Relaxed surfaces of Co3Si2Sn (P1)

Miller indices refer to the conventional cell with roughly a = 4.6 Å, b = 4.6 Å, c = 13.9 Å, alpha = 90.5°, beta = 90.4°, gamma = 90.4°. A slab's termination, or an adsorbate's site, needn't be the most stable one. Unless it was free, the lattice is the bulk crystal's, which may come from another functional.

A (001) slab (48 Co, 32 Si and 16 Sn atoms), relaxed in RPBE with the first 52 atoms held:
96
Lattice="6.4909 0 0 -0.1289 13.2761 0 0 0 28.7403" pbc="T T F"
Co 3.21 3.286 10.648
Co 6.423 6.605 10.648
Co 3.146 9.924 10.648
Co 6.359 13.244 10.648
Co 0.893 2.348 11.883
Si 5.153 3.248 11.92
Co 4.106 5.667 11.883
Si 1.876 6.567 11.92
Co 0.828 8.986 11.883
Si 5.089 9.886 11.92
Co 4.042 12.305 11.883
Si 1.811 13.205 11.92
Si 5.768 0.556 12.753
Co 3.41 1.6 12.77
Si 2.49 3.875 12.753
Co 0.133 4.919 12.77
Si 5.703 7.194 12.753
Co 3.346 8.238 12.77
Si 2.426 10.513 12.753
Co 0.068 11.557 12.77
Co 5.715 2.531 14.033
Co 2.437 5.85 14.033
Co 5.65 9.169 14.033
Co 2.372 12.488 14.033
Si 1.469 1.611 14.091
Si 4.682 4.93 14.091
Si 1.405 8.249 14.091
Si 4.618 11.568 14.091
Si 4.086 1.017 14.899
Co 3.25 3.231 14.922
Si 0.809 4.336 14.899
Co -0.028 6.55 14.922
Si 4.022 7.655 14.899
Co 3.185 9.869 14.922
Si 0.744 10.974 14.899
Co -0.092 13.189 14.922
Co 0.872 2.397 16.151
Co 4.085 5.716 16.151
Co 0.807 9.035 16.151
Co 4.02 12.354 16.151
Si 1.954 0.001 16.311
Si 5.167 3.32 16.311
Si 1.89 6.639 16.311
Si 5.103 9.958 16.311
Co 3.319 1.61 17.203
Co 0.041 4.929 17.203
Co 3.254 8.248 17.203
Co -0.023 11.567 17.203
Sn 5.787 0.647 17.253
Sn 2.509 3.966 17.253
Sn 5.722 7.285 17.253
Sn 2.445 10.604 17.253
Sn 1.964 0.05 7.09
Sn 5.306 3.339 7.053
Sn 5.467 0.441 7.883
Sn 2.325 3.972 7.924
Sn 5.561 7.21 7.945
Sn 2.245 10.378 7.903
Co 3.328 1.692 8.543
Co 0.054 4.972 8.569
Co 3.301 8.238 8.609
Co 0.082 11.641 8.586
Si 1.418 1.59 9.726
Co 5.737 2.541 9.737
Si 4.636 4.885 9.732
Si 1.37 8.161 9.729
Co 5.702 9.223 9.745
Si 4.614 11.474 9.717
Co 2.431 12.503 9.721
Co 2.473 5.904 9.765
Si 4.137 0.988 10.541
Si 0.872 4.309 10.549
Si 4.115 7.631 10.566
Si 0.83 10.943 10.555
Co 2.595 6.145 18.503
Co 5.832 9.391 18.54
Co 2.571 12.749 18.516
Co 5.924 2.773 18.57
Si 1.559 1.694 18.676
Si 4.857 4.909 18.838
Si 1.606 8.331 18.832
Si 4.87 11.55 18.799
Co 0.199 0.023 19.618
Co 3.341 3.119 19.585
Co 0.171 6.631 19.559
Co 3.338 9.921 19.606
Sn 1.101 4.311 20.113
Sn 4.514 7.752 20.278
Co 2.414 0.827 20.533
Sn 1.498 11.414 20.644
Co 3.929 12.447 20.575
Sn 4.961 1.542 20.687
Co 3.592 5.345 20.655
Co 0.611 9.004 20.734
Sn 5.167 10.518 21.618
Sn 1.843 7.01 21.66

A (001) slab (48 Co, 32 Si and 16 Sn atoms), relaxed in RPBE with the first 46 atoms held:
96
Lattice="6.4909 0 0 -0.1289 13.2761 0 0 0 28.7403" pbc="T T F"
Sn 1.843 7.01 5.83
Sn 5.167 10.518 5.873
Sn 4.961 1.542 6.804
Co 3.592 5.345 6.835
Co 0.611 9.004 6.756
Sn 1.498 11.414 6.846
Co 3.929 12.447 6.915
Co 2.414 0.827 6.958
Sn 4.514 7.752 7.212
Sn 1.101 4.311 7.377
Co 0.199 0.023 7.872
Co 3.341 3.119 7.905
Co 0.171 6.631 7.932
Co 3.338 9.921 7.884
Si 4.857 4.909 8.652
Si 1.606 8.331 8.658
Si 4.87 11.55 8.691
Si 1.559 1.694 8.815
Co 5.924 2.773 8.92
Co 2.595 6.145 8.988
Co 5.832 9.391 8.951
Co 2.571 12.749 8.975
Sn 5.787 0.647 10.237
Sn 2.509 3.966 10.237
Sn 5.722 7.285 10.237
Sn 2.445 10.604 10.237
Co 3.319 1.61 10.287
Co 0.041 4.929 10.287
Co 3.254 8.248 10.287
Co -0.023 11.567 10.287
Si 1.954 0.001 11.179
Si 5.167 3.32 11.179
Si 1.89 6.639 11.179
Si 5.103 9.958 11.179
Co 0.872 2.397 11.339
Co 4.085 5.716 11.339
Co 0.807 9.035 11.339
Co 4.02 12.354 11.339
Si 4.086 1.017 12.591
Co 3.25 3.231 12.568
Si 0.809 4.336 12.591
Co -0.028 6.55 12.568
Si 4.022 7.655 12.591
Co 3.185 9.869 12.568
Si 0.744 10.974 12.591
Co -0.092 13.189 12.568
Si 1.463 1.604 13.41
Si 4.673 4.924 13.403
Si 1.402 8.249 13.407
Si 4.618 11.568 13.414
Co 5.709 2.52 13.467
Co 2.429 5.84 13.461
Co 5.65 9.165 13.469
Co 2.374 12.479 13.476
Co 3.402 1.597 14.719
Si 2.471 3.868 14.742
Co 0.121 4.911 14.71
Si 5.69 7.187 14.735
Co 3.355 8.237 14.716
Si 2.424 10.504 14.748
Co 0.081 11.56 14.728
Si 5.764 0.548 14.755
Co 0.868 2.342 15.619
Si 5.138 3.263 15.583
Co 4.095 5.646 15.612
Si 1.873 6.588 15.567
Co 0.835 8.963 15.631
Si 5.109 9.907 15.587
Co 4.057 12.289 15.649
Si 1.833 13.216 15.6
Co 0.032 0 16.842
Co 3.188 3.302 16.837
Co 6.414 6.603 16.819
Co 3.166 9.932 16.833
Si 0.862 4.315 16.937
Si 4.116 7.631 16.917
Si 0.842 10.947 16.939
Si 4.137 0.998 16.954
Co 2.464 5.905 17.723
Si 1.417 1.619 17.778
Co 5.727 2.552 17.761
Si 4.625 4.888 17.766
Si 1.363 8.143 17.779
Co 5.707 9.219 17.754
Si 4.622 11.466 17.804
Co 2.449 12.5 17.786
Co 0.047 4.975 18.919
Co 3.305 8.243 18.874
Co 0.098 11.659 18.904
Co 3.329 1.704 18.952
Sn 5.555 7.208 19.55
Sn 5.47 0.452 19.614
Sn 2.321 3.981 19.575
Sn 2.245 10.375 19.592
Sn 1.966 0.055 20.403
Sn 5.303 3.348 20.449

A (001) slab with H added as an adsorbate (48 Co, 1 H, 32 Si and 16 Sn atoms), relaxed in RPBE with the first 46 atoms held:
97
Lattice="6.4909 0 0 -0.1289 13.2761 0 0 0 28.7403" pbc="T T F"
Sn 1.843 7.01 5.83
Sn 5.167 10.518 5.873
Sn 4.961 1.542 6.804
Co 3.592 5.345 6.835
Co 0.611 9.004 6.756
Sn 1.498 11.414 6.846
Co 3.929 12.447 6.915
Co 2.414 0.827 6.958
Sn 4.514 7.752 7.212
Sn 1.101 4.311 7.377
Co 0.199 0.023 7.872
Co 3.341 3.119 7.905
Co 0.171 6.631 7.932
Co 3.338 9.921 7.884
Si 4.857 4.909 8.652
Si 1.606 8.331 8.658
Si 4.87 11.55 8.691
Si 1.559 1.694 8.815
Co 5.924 2.773 8.92
Co 2.595 6.145 8.988
Co 5.832 9.391 8.951
Co 2.571 12.749 8.975
Sn 5.787 0.647 10.237
Sn 2.509 3.966 10.237
Sn 5.722 7.285 10.237
Sn 2.445 10.604 10.237
Co 3.319 1.61 10.287
Co 0.041 4.929 10.287
Co 3.254 8.248 10.287
Co -0.023 11.567 10.287
Si 1.954 0.001 11.179
Si 5.167 3.32 11.179
Si 1.89 6.639 11.179
Si 5.103 9.958 11.179
Co 0.872 2.397 11.339
Co 4.085 5.716 11.339
Co 0.807 9.035 11.339
Co 4.02 12.354 11.339
Si 4.086 1.017 12.591
Co 3.25 3.231 12.568
Si 0.809 4.336 12.591
Co -0.028 6.55 12.568
Si 4.022 7.655 12.591
Co 3.185 9.869 12.568
Si 0.744 10.974 12.591
Co -0.092 13.189 12.568
Si 1.462 1.605 13.412
Si 4.672 4.926 13.408
Si 1.402 8.247 13.403
Si 4.619 11.569 13.412
Co 5.708 2.521 13.47
Co 2.43 5.837 13.468
Co 5.648 9.167 13.466
Co 2.375 12.484 13.473
Co 3.402 1.596 14.721
Si 2.471 3.866 14.744
Co 0.12 4.913 14.716
Si 5.697 7.183 14.734
Co 3.349 8.234 14.709
Si 2.426 10.509 14.741
Co 0.082 11.564 14.726
Si 5.765 0.55 14.756
Co 0.868 2.349 15.624
Si 5.136 3.26 15.588
Co 4.092 5.647 15.625
Si 1.882 6.578 15.589
Co 0.829 8.974 15.61
Si 5.107 9.916 15.583
Si 1.837 13.211 15.601
Co 4.061 12.284 15.651
Co 3.181 3.299 16.845
Co 6.424 6.619 16.834
Co 3.161 9.936 16.827
Co -0.095 13.272 16.841
Si 0.868 4.329 16.949
Si 4.139 7.654 16.885
Si 0.846 10.948 16.937
Si 4.137 0.992 16.953
Si 1.378 8.205 17.734
Si 1.418 1.603 17.775
Co 5.726 2.534 17.762
Si 4.625 4.858 17.768
Co 2.484 5.904 17.801
Co 5.714 9.227 17.754
Si 4.626 11.453 17.812
Co 2.455 12.49 17.788
Co 3.324 8.196 18.846
Co 0.019 4.965 18.927
Co 0.112 11.653 18.908
Co 3.325 1.682 18.951
H 2.963 6.701 19.281
Sn 5.466 0.437 19.612
Sn 2.248 3.906 19.598
Sn 5.594 7.226 19.559
Sn 2.238 10.315 19.609
Sn 1.978 0.025 20.4
Sn 5.259 3.348 20.444
